Relaxed structures from a DFT study of Pb on Si's site at the single Shockley stacking fault (4,2) on (0001) in SiC (P63mc)

They can include metastable forms and reference structures, such as a clean host or a free molecule. Learned potentials proposed many of the starting structures, and made any amorphous part.

A guest at one site (C144PbSi143), relaxed in r2SCAN:
288
Lattice="9.2357 -5.3322 0 0 10.6644 0 -1.5393 -0.8887 30.214" pbc="T T T"
Si 4.617 -2.666 0.001
Si 7.696 -2.666 0.001
Si 0 0 0.001
Si 3.078 0 0.001
Si 6.157 0 0.001
Si 1.539 2.666 0.001
Si 4.617 2.666 0.001
Si 7.696 2.666 0.001
Si 0 5.332 0.001
Si 3.078 5.332 0.001
Si 6.157 5.332 0.001
Si 1.539 7.998 0.001
C 4.618 -2.667 1.893
C 7.696 -2.666 1.893
C 0 0 1.893
C 3.078 0 1.893
C 6.157 0 1.893
C 1.539 2.666 1.893
C 4.617 2.666 1.893
C 7.696 2.666 1.893
C 0 5.332 1.893
C 3.078 5.332 1.893
C 6.157 5.332 1.893
C 1.539 7.998 1.893
Si 6.157 -3.555 2.516
Si 1.539 -0.889 2.516
Si 4.617 -0.889 2.516
Si 7.696 -0.889 2.516
Si 0 1.777 2.516
Si 3.078 1.777 2.516
Si 6.157 1.777 2.516
Si 1.539 4.443 2.516
Si 4.617 4.443 2.516
Si 7.696 4.443 2.516
Si 0 7.109 2.516
Si 3.078 7.109 2.516
C 6.157 -3.555 4.402
C 1.539 -0.889 4.402
C 4.618 -0.889 4.401
C 7.696 -0.889 4.401
C 0 1.777 4.402
C 3.078 1.777 4.402
C 6.156 1.777 4.401
C 1.539 4.443 4.401
C 4.617 4.443 4.401
C 7.696 4.443 4.403
C 0 7.109 4.402
C 3.079 7.109 4.401
Si 7.696 -4.444 5.028
Si 3.079 -1.778 5.027
Si 6.158 -1.777 5.026
Si 1.539 0.888 5.027
Si 4.618 0.888 5.026
Si 7.695 0.889 5.026
Si 0 3.555 5.027
Si 3.078 3.555 5.026
Si 6.156 3.554 5.027
Si 1.54 6.221 5.026
Si 4.618 6.22 5.026
Si 0 8.887 5.028
C 7.697 -4.444 6.914
C 3.08 -1.779 6.914
C 6.159 -1.777 6.912
C 1.539 0.888 6.914
C 4.618 0.887 6.912
C 7.695 0.889 6.912
C 0 3.556 6.914
C 3.077 3.555 6.912
C 6.156 3.554 6.914
C 1.541 6.222 6.912
C 4.618 6.219 6.912
C 0 8.887 6.914
Si 4.622 -2.669 7.54
Si 7.697 -2.666 7.543
Si 0 0 7.544
Si 3.079 -0.001 7.543
Si 6.157 0 7.544
Si 1.539 2.666 7.543
Si 4.614 2.663 7.54
Si 7.696 2.666 7.543
Si 0 5.337 7.54
Si 3.079 5.332 7.544
Si 6.157 5.332 7.543
Si 1.539 7.998 7.543
C 4.628 -2.672 9.428
C 7.699 -2.666 9.435
C 0 0 9.437
C 3.078 -0.003 9.435
C 6.157 0 9.439
C 1.537 2.667 9.435
C 4.608 2.66 9.428
C 7.695 2.668 9.435
C 0 5.343 9.428
C 3.079 5.332 9.439
C 6.158 5.33 9.435
C 1.541 8 9.435
Si 3.092 -1.785 10.045
Si 6.144 3.547 10.045
Si 0 3.569 10.045
Si 7.697 -4.444 10.061
Si 6.161 -1.779 10.061
Si 1.539 0.888 10.061
Si 4.615 0.886 10.061
Si 7.696 0.893 10.061
Si 3.075 3.553 10.061
Si 1.54 6.225 10.061
Si 4.621 6.218 10.061
Si 0 8.887 10.061
C 3.106 -1.793 11.918
C 6.13 3.539 11.918
C 0 3.586 11.918
C 7.699 -4.445 11.953
C 6.166 -1.78 11.951
C 1.537 0.887 11.953
C 4.612 0.882 11.951
C 7.694 0.897 11.951
C 3.07 3.553 11.951
C 1.542 6.229 11.951
C 4.624 6.214 11.951
C 0 8.89 11.953
Si 1.578 -0.911 12.539
Si 0 1.822 12.539
Si 7.658 4.421 12.539
Si 6.161 -3.557 12.582
Si 4.628 -0.896 12.576
Si 7.698 -0.877 12.577
Si 3.075 1.775 12.582
Si 6.146 1.772 12.577
Si 4.608 4.436 12.577
Si 1.539 4.456 12.577
Si 0 7.114 12.582
Si 3.09 7.104 12.577
C 1.753 -1.012 14.384
C 0 2.024 14.384
C 7.483 4.32 14.384
C 6.167 -3.561 14.474
C 4.656 -0.902 14.47
C 7.69 -0.849 14.47
C 3.069 1.771 14.474
C 6.127 1.751 14.47
C 4.58 4.43 14.47
C 1.547 4.483 14.47
C 0 7.121 14.474
C 3.109 7.084 14.47
Si 4.629 -2.673 15.103
Si 7.68 -2.611 15.096
Pb 0 0 15.102
Si 3.135 -0.013 15.095
Si 6.157 0 15.101
Si 7.657 2.624 15.095
Si 1.556 2.722 15.095
Si 4.607 2.659 15.103
Si 0 5.345 15.103
Si 3.079 5.332 15.101
Si 6.101 5.319 15.096
Si 1.579 7.956 15.095
C 4.619 -2.667 16.995
C 7.698 -2.667 16.994
C 3.077 -0.001 16.994
C 6.157 0 16.994
C 1.538 2.665 16.994
C 4.617 2.665 16.995
C 7.697 2.668 16.994
C 0 5.334 16.995
C 3.079 5.332 16.994
C 6.159 5.331 16.994
C 1.539 8 16.994
C 0 0 17.257
Si 3.079 -1.778 17.631
Si 6.157 -1.776 17.629
Si 4.619 0.888 17.629
Si 7.695 0.888 17.629
Si 0 3.556 17.631
Si 3.079 3.556 17.629
Si 6.157 3.554 17.631
Si 1.541 6.22 17.629
Si 4.617 6.22 17.629
Si 7.675 -4.431 17.684
Si 1.561 0.901 17.684
Si 0 8.862 17.684
C 3.076 -1.776 19.528
C 6.156 -1.776 19.525
C 4.62 0.889 19.525
C 7.696 0.887 19.525
C 0 3.552 19.528
C 3.08 3.556 19.525
C 6.159 3.556 19.528
C 1.54 6.219 19.525
C 4.616 6.221 19.525
C 7.677 -4.433 19.564
C 1.558 0.9 19.564
C 0 8.865 19.564
Si 4.617 -2.666 20.151
Si 7.692 -2.659 20.165
Si 0 0 20.157
Si 3.087 0 20.165
Si 6.157 0 20.15
Si 1.544 2.673 20.165
Si 4.619 2.666 20.151
Si 7.692 2.659 20.165
Si 0 5.331 20.151
Si 3.079 5.332 20.15
Si 6.149 5.332 20.165
Si 1.543 7.991 20.165
C 4.619 -2.667 22.039
C 7.696 -2.661 22.048
C 0 0 22.045
C 3.083 -0.003 22.048
C 6.157 0 22.039
C 1.539 2.671 22.048
C 4.616 2.665 22.039
C 7.692 2.663 22.048
C 0 5.334 22.039
C 3.078 5.332 22.039
C 6.152 5.33 22.048
C 1.543 7.996 22.048
Si 6.157 -3.555 22.674
Si 1.54 -0.889 22.674
Si 4.62 -0.891 22.674
Si 7.696 -0.886 22.674
Si 0 1.779 22.674
Si 3.079 1.777 22.674
Si 6.154 1.776 22.674
Si 1.539 4.447 22.674
Si 4.615 4.442 22.674
Si 7.695 4.443 22.674
Si 0 7.109 22.674
Si 3.081 7.108 22.674
C 6.157 -3.555 24.565
C 1.539 -0.889 24.565
C 4.619 -0.89 24.566
C 7.696 -0.887 24.566
C 0 1.778 24.565
C 3.078 1.777 24.565
C 6.155 1.776 24.566
C 1.539 4.445 24.566
C 4.616 4.442 24.566
C 7.696 4.443 24.565
C 0 7.11 24.565
C 3.08 7.109 24.566
Si 4.618 -2.667 25.19
Si 7.696 -2.666 25.188
Si 0 0 25.188
Si 3.079 -0.001 25.188
Si 6.157 0 25.19
Si 1.539 2.667 25.188
Si 4.617 2.665 25.19
Si 7.695 2.666 25.188
Si 0 5.333 25.19
Si 3.078 5.332 25.19
Si 6.156 5.332 25.188
Si 1.54 7.998 25.188
C 4.618 -2.666 27.075
C 7.696 -2.666 27.074
C 0 0 27.074
C 3.078 0 27.074
C 6.157 0 27.075
C 1.539 2.666 27.074
C 4.617 2.666 27.075
C 7.696 2.666 27.074
C 0 5.332 27.075
C 3.078 5.332 27.075
C 6.156 5.332 27.074
C 1.539 7.998 27.074
Si 7.696 -4.444 27.699
Si 3.078 -1.778 27.7
Si 6.157 -1.778 27.7
Si 1.539 0.888 27.699
Si 4.617 0.888 27.7
Si 7.696 0.889 27.7
Si 0 3.555 27.7
Si 3.078 3.555 27.7
Si 6.157 3.555 27.7
Si 1.539 6.221 27.7
Si 4.617 6.221 27.7
Si -0.001 8.887 27.699
C 7.696 -4.444 29.585
C 3.078 -1.778 29.585
C 6.157 -1.778 29.586
C 1.539 0.888 29.585
C 4.617 0.888 29.586
C 7.696 0.889 29.586
C 0 3.554 29.585
C 3.078 3.554 29.586
C 6.157 3.555 29.585
C 1.539 6.221 29.586
C 4.617 6.221 29.586
C -0.001 8.887 29.585

A guest at one site (C144PbSi143), relaxed in r2SCAN:
288
Lattice="9.2357 -5.3322 0 0 10.6644 0 -1.5393 -0.8887 30.214" pbc="T T T"
Si 4.618 -2.667 0.006
Si 7.697 -2.667 0.006
Si 0.001 -0.001 0.005
Si 3.079 -0.001 0.005
Si 6.158 -0.001 0.005
Si 1.54 2.665 0.005
Si 4.619 2.665 0.005
Si 7.697 2.665 0.006
Si 0.001 5.331 0.006
Si 3.079 5.331 0.005
Si 6.158 5.331 0.006
Si 1.54 7.997 0.006
C 4.619 -2.667 1.897
C 7.697 -2.667 1.897
C 0.001 -0.001 1.897
C 3.079 -0.001 1.896
C 6.158 -0.001 1.896
C 1.54 2.665 1.896
C 4.619 2.665 1.896
C 7.697 2.665 1.897
C 0.001 5.331 1.897
C 3.079 5.331 1.896
C 6.158 5.331 1.897
C 1.54 7.997 1.897
Si 6.158 -3.556 2.52
Si 1.54 -0.89 2.52
Si 4.619 -0.89 2.52
Si 7.697 -0.89 2.52
Si 0.001 1.776 2.52
Si 3.079 1.776 2.52
Si 6.158 1.776 2.52
Si 1.54 4.442 2.52
Si 4.619 4.442 2.52
Si 7.697 4.442 2.52
Si 0.001 7.108 2.52
Si 3.079 7.108 2.52
C 6.158 -3.556 4.406
C 1.54 -0.89 4.406
C 4.619 -0.89 4.405
C 7.697 -0.89 4.406
C 0.001 1.776 4.406
C 3.079 1.776 4.406
C 6.158 1.776 4.406
C 1.54 4.443 4.405
C 4.619 4.442 4.406
C 7.697 4.442 4.406
C 0.001 7.109 4.406
C 3.079 7.108 4.406
Si 7.697 -4.445 5.031
Si 3.08 -1.778 5.031
Si 6.158 -1.778 5.031
Si 1.54 0.888 5.031
Si 4.619 0.887 5.031
Si 7.697 0.888 5.031
Si 0.001 3.554 5.031
Si 3.079 3.554 5.031
Si 6.158 3.554 5.031
Si 1.54 6.22 5.031
Si 4.619 6.22 5.031
Si 0 8.886 5.031
C 7.697 -4.445 6.916
C 3.08 -1.778 6.916
C 6.158 -1.778 6.917
C 1.54 0.888 6.917
C 4.619 0.887 6.916
C 7.697 0.888 6.917
C 0.001 3.554 6.916
C 3.079 3.554 6.916
C 6.158 3.554 6.917
C 1.54 6.22 6.917
C 4.618 6.22 6.917
C 0 8.886 6.916
Si 4.619 -2.667 7.547
Si 7.698 -2.667 7.545
Si 0.001 -0.001 7.547
Si 3.079 -0.001 7.547
Si 6.158 -0.001 7.547
Si 1.54 2.665 7.547
Si 4.618 2.665 7.545
Si 7.697 2.665 7.547
Si 0 5.332 7.547
Si 3.079 5.332 7.547
Si 6.157 5.331 7.547
Si 1.54 7.998 7.545
C 4.619 -2.667 9.439
C 7.699 -2.668 9.435
C 0.001 -0.001 9.438
C 3.079 -0.001 9.438
C 6.158 -0.001 9.439
C 1.54 2.665 9.438
C 4.616 2.664 9.435
C 7.696 2.665 9.439
C 0.001 5.332 9.439
C 3.079 5.332 9.439
C 6.157 5.331 9.439
C 1.54 8 9.435
Si 7.697 -4.444 10.061
Si 3.079 -1.778 10.061
Si 6.162 -1.78 10.059
Si 1.54 0.888 10.062
Si 4.618 0.888 10.061
Si 7.697 0.888 10.064
Si 0.001 3.554 10.061
Si 3.079 3.554 10.061
Si 6.153 3.552 10.059
Si 1.54 6.225 10.059
Si 4.618 6.22 10.064
Si 0.001 8.887 10.061
C 7.697 -4.446 11.947
C 3.08 -1.776 11.947
C 6.167 -1.783 11.941
C 1.54 0.888 11.95
C 4.618 0.886 11.947
C 6.148 3.549 11.941
C 0.003 3.555 11.947
C 3.077 3.555 11.947
C 1.54 6.231 11.941
C -0.001 8.888 11.947
C 7.697 0.888 11.953
C 4.618 6.22 11.953
Si 6.161 -3.558 12.577
Si 1.54 -0.889 12.576
Si 4.631 -0.896 12.561
Si 7.701 -0.891 12.577
Si 0.001 1.777 12.576
Si 3.079 1.777 12.576
Si 6.154 1.774 12.577
Si 4.614 4.441 12.577
Si 7.684 4.436 12.561
Si 1.54 4.458 12.561
Si 0 7.114 12.577
Si 3.079 7.114 12.577
C 4.645 -0.905 14.434
C 7.67 4.428 14.434
C 1.54 4.475 14.434
C 6.164 -3.562 14.467
C 1.54 -0.886 14.468
C 7.706 -0.892 14.467
C 0.003 1.776 14.468
C 3.076 1.776 14.468
C 6.151 1.771 14.467
C 4.609 4.441 14.467
C -0.002 7.118 14.467
C 3.081 7.118 14.467
Si 4.63 -2.672 15.091
Si 7.701 -2.669 15.098
Si -0.037 -0.022 15.054
Si 3.116 -0.022 15.054
Si 6.168 -0.007 15.091
Si 1.54 2.709 15.054
Si 4.613 2.663 15.098
Si 7.685 2.661 15.091
Si 0.001 5.344 15.091
Si 3.078 5.344 15.091
Si 6.147 5.325 15.091
Si 1.54 8.004 15.098
C -0.212 -0.123 16.897
C 3.292 -0.123 16.897
C 1.54 2.912 16.897
C 4.65 -2.693 16.984
C 7.709 -2.674 16.991
C 6.197 -0.015 16.984
C 7.665 2.639 16.984
C 4.606 2.659 16.991
C 6.118 5.317 16.984
C -0.006 5.373 16.984
C 3.086 5.373 16.984
C 1.54 8.013 16.991
Si 7.641 -4.462 17.615
Si 3.123 -1.817 17.615
Si 6.171 -1.785 17.621
Pb 1.54 0.888 17.627
Si 4.674 0.87 17.615
Si 7.697 0.888 17.62
Si 6.144 3.547 17.621
Si -0.012 3.612 17.615
Si 3.091 3.612 17.615
Si 1.54 6.236 17.621
Si 4.618 6.221 17.62
Si -0.043 8.848 17.615
C 7.699 -4.449 19.518
C 3.083 -1.774 19.518
C 6.161 -1.78 19.519
C 4.617 0.883 19.518
C 7.697 0.888 19.52
C 0.006 3.556 19.518
C 3.073 3.556 19.518
C 6.154 3.552 19.519
C 1.54 6.225 19.519
C 4.618 6.221 19.52
C -0.003 8.891 19.518
C 1.54 0.888 19.784
Si 4.622 -2.667 20.148
Si 7.701 -2.669 20.143
Si 6.16 -0.004 20.148
Si 4.614 2.663 20.143
Si 7.693 2.665 20.148
Si 0.002 5.336 20.148
Si 3.077 5.336 20.148
Si 6.155 5.329 20.148
Si 1.54 8.003 20.143
Si -0.022 -0.013 20.207
Si 3.102 -0.014 20.207
Si 1.54 2.692 20.207
C 4.622 -2.667 22.038
C 7.7 -2.668 22.035
C 6.16 -0.003 22.038
C 4.616 2.664 22.035
C 7.693 2.665 22.038
C 0.002 5.335 22.038
C 3.078 5.335 22.038
C 6.156 5.329 22.038
C 1.54 8.001 22.035
C -0.018 -0.011 22.08
C 3.098 -0.011 22.08
C 1.54 2.687 22.08
Si 6.159 -3.558 22.669
Si 1.54 -0.892 22.685
Si 4.63 -0.896 22.69
Si 7.7 -0.889 22.669
Si -0.002 1.779 22.685
Si 3.082 1.778 22.685
Si 6.156 1.774 22.669
Si 4.615 4.443 22.669
Si 7.685 4.436 22.689
Si 1.54 4.457 22.689
Si -0.001 7.112 22.669
Si 3.081 7.112 22.669
C 6.159 -3.557 24.564
C 1.54 -0.891 24.574
C 4.625 -0.893 24.577
C 7.699 -0.89 24.564
C 0 1.777 24.574
C 3.08 1.777 24.574
C 6.157 1.775 24.564
C 4.616 4.443 24.564
C 7.69 4.439 24.577
C 1.54 4.451 24.577
C 0 7.111 24.564
C 3.08 7.111 24.564
Si 4.621 -2.669 25.193
Si 7.696 -2.666 25.192
Si -0.002 -0.002 25.194
Si 3.082 -0.002 25.194
Si 6.161 -0.002 25.193
Si 1.54 2.668 25.194
Si 4.619 2.666 25.192
Si 7.695 2.663 25.193
Si 0 5.335 25.193
Si 3.08 5.335 25.193
Si 6.155 5.331 25.193
Si 1.54 7.997 25.192
C 4.619 -2.669 27.079
C 7.696 -2.666 27.078
C 0 -0.001 27.079
C 3.08 -0.001 27.079
C 6.159 0 27.079
C 1.54 2.666 27.079
C 4.62 2.666 27.078
C 7.697 2.664 27.079
C -0.001 5.332 27.079
C 3.081 5.332 27.079
C 6.156 5.332 27.079
C 1.54 7.996 27.078
Si 7.696 -4.444 27.703
Si 3.079 -1.779 27.703
Si 6.158 -1.778 27.704
Si 1.54 0.888 27.703
Si 4.619 0.888 27.703
Si 7.697 0.888 27.706
Si 0 3.554 27.703
Si 3.08 3.554 27.703
Si 6.158 3.554 27.704
Si 1.54 6.22 27.704
Si 4.619 6.22 27.706
Si 0.001 8.885 27.703
C 7.697 -4.444 29.589
C 3.079 -1.779 29.589
C 6.158 -1.778 29.589
C 1.54 0.888 29.589
C 4.619 0.888 29.589
C 7.697 0.888 29.591
C 0 3.554 29.589
C 3.08 3.554 29.589
C 6.158 3.554 29.589
C 1.54 6.22 29.589
C 4.619 6.22 29.591
C 0.001 8.886 29.589

A guest at one site (C144PbSi143), relaxed in r2SCAN:
288
Lattice="9.2357 -5.3322 0 0 10.6644 0 -1.5393 -0.8887 30.214" pbc="T T T"
Si 0 0 -0.002
Si 3.079 0 -0.002
Si 6.157 0 -0.003
Si 1.539 2.666 -0.002
Si 4.618 2.666 -0.002
Si 3.079 5.332 -0.003
C 4.618 -2.666 1.888
C 7.697 -2.667 1.888
C 0 0 1.889
C 3.079 0 1.89
C 6.157 0 1.889
C 1.54 2.666 1.89
C 4.618 2.666 1.89
C 7.696 2.666 1.888
C 0 5.331 1.888
C 3.079 5.332 1.889
C 6.157 5.331 1.888
C 1.54 7.999 1.888
Si 6.157 -3.555 2.509
Si 1.539 -0.889 2.513
Si 4.618 -0.889 2.513
Si 7.697 -0.889 2.511
Si 0 1.777 2.513
Si 3.079 1.777 2.514
Si 6.157 1.777 2.513
Si 1.539 4.443 2.513
Si 4.618 4.443 2.513
Si 7.696 4.443 2.511
Si 0 7.109 2.509
Si 3.079 7.11 2.511
C 6.157 -3.555 4.392
C 1.539 -0.889 4.399
C 4.618 -0.889 4.399
C 7.697 -0.89 4.397
C 0 1.777 4.399
C 3.079 1.777 4.401
C 6.157 1.777 4.399
C 1.539 4.443 4.399
C 4.618 4.443 4.399
C 7.695 4.443 4.397
C 0 7.109 4.392
C 3.079 7.11 4.397
Si 7.694 -4.443 5.02
Si 3.079 -1.777 5.025
Si 6.158 -1.78 5.02
Si 1.539 0.888 5.026
Si 4.618 0.888 5.026
Si 7.699 0.889 5.02
Si 0.001 3.554 5.025
Si 3.079 3.555 5.026
Si 6.157 3.554 5.025
Si 1.538 6.223 5.02
Si 4.62 6.223 5.02
Si -0.001 8.884 5.02
C 7.69 -4.444 6.904
C 3.079 -1.777 6.912
C 6.16 -1.783 6.904
C 1.536 0.887 6.914
C 4.621 0.887 6.914
C 7.702 0.888 6.904
C 0.001 3.554 6.912
C 3.079 3.558 6.914
C 6.156 3.554 6.912
C 1.536 6.226 6.904
C 4.621 6.226 6.904
C -0.003 8.881 6.904
Si 4.62 -2.663 7.541
Si 7.698 -2.67 7.541
Si -0.013 -0.008 7.527
Si 3.079 -0.001 7.543
Si 6.17 -0.008 7.527
Si 1.539 2.666 7.543
Si 4.618 2.666 7.543
Si 7.695 2.662 7.541
Si 0.004 5.332 7.541
Si 3.079 5.347 7.527
Si 6.153 5.332 7.541
Si 1.537 8.001 7.541
C 4.621 -2.658 9.436
C 7.702 -2.674 9.436
C -0.028 -0.017 9.405
C 3.079 0.002 9.441
C 6.186 -0.017 9.405
C 1.542 2.664 9.441
C 4.616 2.664 9.441
C 7.691 2.658 9.436
C 0.009 5.331 9.436
C 6.148 5.331 9.436
C 3.079 5.365 9.405
C 1.536 8.007 9.436
Si 1.501 0.866 10.023
Si 4.657 0.866 10.023
Si 3.079 3.599 10.023
Si 7.686 -4.451 10.061
Si 3.079 -1.774 10.065
Si 6.169 -1.783 10.061
Si 7.707 0.881 10.061
Si 0.004 3.552 10.065
Si 6.153 3.552 10.065
Si 1.54 6.233 10.061
Si 4.617 6.233 10.061
Si -0.012 8.881 10.061
C 1.327 0.766 11.868
C 4.83 0.766 11.868
C 3.078 3.8 11.868
C 7.658 -4.457 11.954
C 3.078 -1.766 11.957
C 6.187 -1.804 11.954
C 7.734 0.875 11.954
C 0.01 3.549 11.957
C 6.147 3.549 11.957
C 1.532 6.26 11.954
C 4.625 6.26 11.954
C -0.031 8.861 11.954
Si 6.157 -3.555 12.586
Si 1.5 -0.931 12.58
Si 4.657 -0.931 12.58
Si 7.707 -0.895 12.587
Si -0.056 1.764 12.58
Pb 3.079 1.777 12.592
Si 6.213 1.764 12.58
Si 7.685 4.437 12.587
Si 1.522 4.498 12.58
Si 4.635 4.498 12.58
Si 0 7.109 12.586
Si 3.078 7.122 12.587
C 6.157 -3.555 14.481
C 1.54 -0.887 14.479
C 4.617 -0.887 14.479
C 7.697 -0.889 14.479
C 0.001 1.777 14.479
C 6.155 1.777 14.479
C 1.54 4.442 14.479
C 4.617 4.442 14.479
C 7.695 4.443 14.479
C 0 7.109 14.481
C 3.078 7.11 14.479
C 3.078 1.777 14.747
Si 4.617 -2.667 15.11
Si 7.695 -2.666 15.11
Si -0.001 -0.001 15.109
Si 6.157 -0.001 15.109
Si 7.697 2.667 15.11
Si -0.001 5.332 15.11
Si 3.078 5.333 15.109
Si 6.158 5.332 15.11
Si 1.539 7.997 15.11
Si 3.078 -0.025 15.166
Si 1.517 2.678 15.166
Si 4.639 2.678 15.166
C 4.616 -2.669 17.001
C 7.694 -2.664 17.001
C 0.001 0 17
C 3.078 -0.022 17.04
C 6.156 0 17
C 1.52 2.677 17.04
C 4.637 2.677 17.04
C 7.698 2.668 17.001
C -0.003 5.332 17.001
C 3.078 5.331 17
C 6.159 5.332 17.001
C 1.54 7.996 17.001
Si 7.697 -4.441 17.632
Si 6.154 -1.778 17.632
Si 1.536 0.887 17.645
Si 4.62 0.887 17.645
Si 7.695 0.891 17.632
Si 3.078 3.558 17.645
Si 1.537 6.219 17.632
Si 4.619 6.219 17.632
Si 0.002 8.886 17.632
Si 3.078 -1.791 17.651
Si -0.012 3.561 17.651
Si 6.168 3.561 17.651
C 7.697 -4.442 19.527
C 3.078 -1.786 19.539
C 6.155 -1.778 19.527
C 1.538 0.888 19.535
C 4.619 0.888 19.535
C 7.695 0.89 19.527
C -0.007 3.559 19.539
C 3.078 3.556 19.535
C 6.164 3.559 19.539
C 1.538 6.219 19.527
C 4.619 6.219 19.527
C 0.002 8.887 19.527
Si 4.618 -2.669 20.155
Si 7.693 -2.666 20.155
Si -0.001 -0.001 20.153
Si 3.078 -0.003 20.155
Si 6.158 -0.001 20.153
Si 1.537 2.667 20.155
Si 4.62 2.667 20.155
Si 7.699 2.667 20.155
Si -0.002 5.334 20.155
Si 3.078 5.333 20.153
Si 6.159 5.334 20.155
Si 1.538 7.995 20.155
C 4.619 -2.667 22.04
C 7.695 -2.667 22.04
C -0.001 -0.001 22.039
C 3.078 -0.001 22.04
C 6.158 -0.001 22.039
C 1.538 2.666 22.04
C 4.618 2.666 22.04
C 7.698 2.665 22.04
C -0.001 5.334 22.04
C 3.078 5.333 22.039
C 6.157 5.334 22.04
C 1.538 7.997 22.04
Si 6.157 -3.555 22.672
Si 1.539 -0.889 22.669
Si 4.618 -0.889 22.669
Si 7.696 -0.889 22.67
Si -0.001 1.777 22.669
Si 3.078 1.777 22.669
Si 6.157 1.777 22.669
Si 1.539 4.444 22.669
Si 4.618 4.444 22.669
Si 7.696 4.443 22.67
Si 0 7.109 22.672
Si 3.078 7.11 22.67
C 6.157 -3.555 24.563
C 1.539 -0.889 24.561
C 4.618 -0.889 24.561
C 7.696 -0.889 24.561
C 0 1.777 24.561
C 3.078 1.777 24.561
C 6.157 1.777 24.561
C 1.539 4.444 24.561
C 4.618 4.444 24.561
C 7.696 4.443 24.561
C 0 7.109 24.563
C 3.078 7.11 24.561
Si 4.618 -2.666 25.185
Si 7.696 -2.666 25.185
Si 0 0 25.184
Si 3.078 0 25.184
Si 6.157 0 25.184
Si 1.539 2.666 25.184
Si 4.618 2.666 25.184
Si 7.696 2.666 25.185
Si 0 5.332 25.185
Si 3.078 5.332 25.184
Si 6.157 5.332 25.185
Si 1.539 7.998 25.185
C 4.618 -2.666 27.071
C 7.696 -2.666 27.071
C 0 0 27.07
C 3.078 0 27.07
C 6.157 0 27.07
C 1.539 2.666 27.07
C 4.618 2.666 27.07
C 7.696 2.666 27.071
C 0 5.332 27.071
C 3.078 5.332 27.07
C 6.157 5.332 27.071
C 1.539 7.998 27.071
Si 7.696 -4.444 27.696
Si 3.078 -1.777 27.696
Si 6.157 -1.778 27.696
Si 1.539 0.888 27.696
Si 4.618 0.888 27.695
Si 7.696 0.888 27.696
Si 0 3.554 27.696
Si 3.078 3.554 27.695
Si 6.157 3.555 27.696
Si 1.539 6.221 27.696
Si 4.618 6.221 27.696
Si 0 8.887 27.696
C 7.697 -4.444 29.581
C 3.078 -1.777 29.581
C 6.157 -1.778 29.581
C 1.539 0.888 29.582
C 4.618 0.888 29.581
C 7.696 0.888 29.581
C 0 3.554 29.581
C 3.078 3.554 29.581
C 6.157 3.555 29.581
C 1.539 6.221 29.581
C 4.618 6.221 29.581
C 0 8.887 29.581
Si 3.078 -3.555 30.211
Si 6.157 -3.555 30.211
Si 6.157 1.777 30.211
Si -1.539 4.443 30.211
Si 4.618 4.443 30.211
Si 0 7.11 30.211
